Relaxed crystal structures

Cu2HgSe2 (P-4m2), relaxed in r2SCAN+rVV10:
{"group": "P-4m2", "cell": {"a": 3.934, "c": 6.845}, "sites": [["Cu", "1a", 0, 0, 0], ["Cu", "1b", 0.5, 0.5, 0], ["Hg", "1c", 0.5, 0.5, 0.5], ["Se", "2g", 0, 0.5, 0.2174]]}
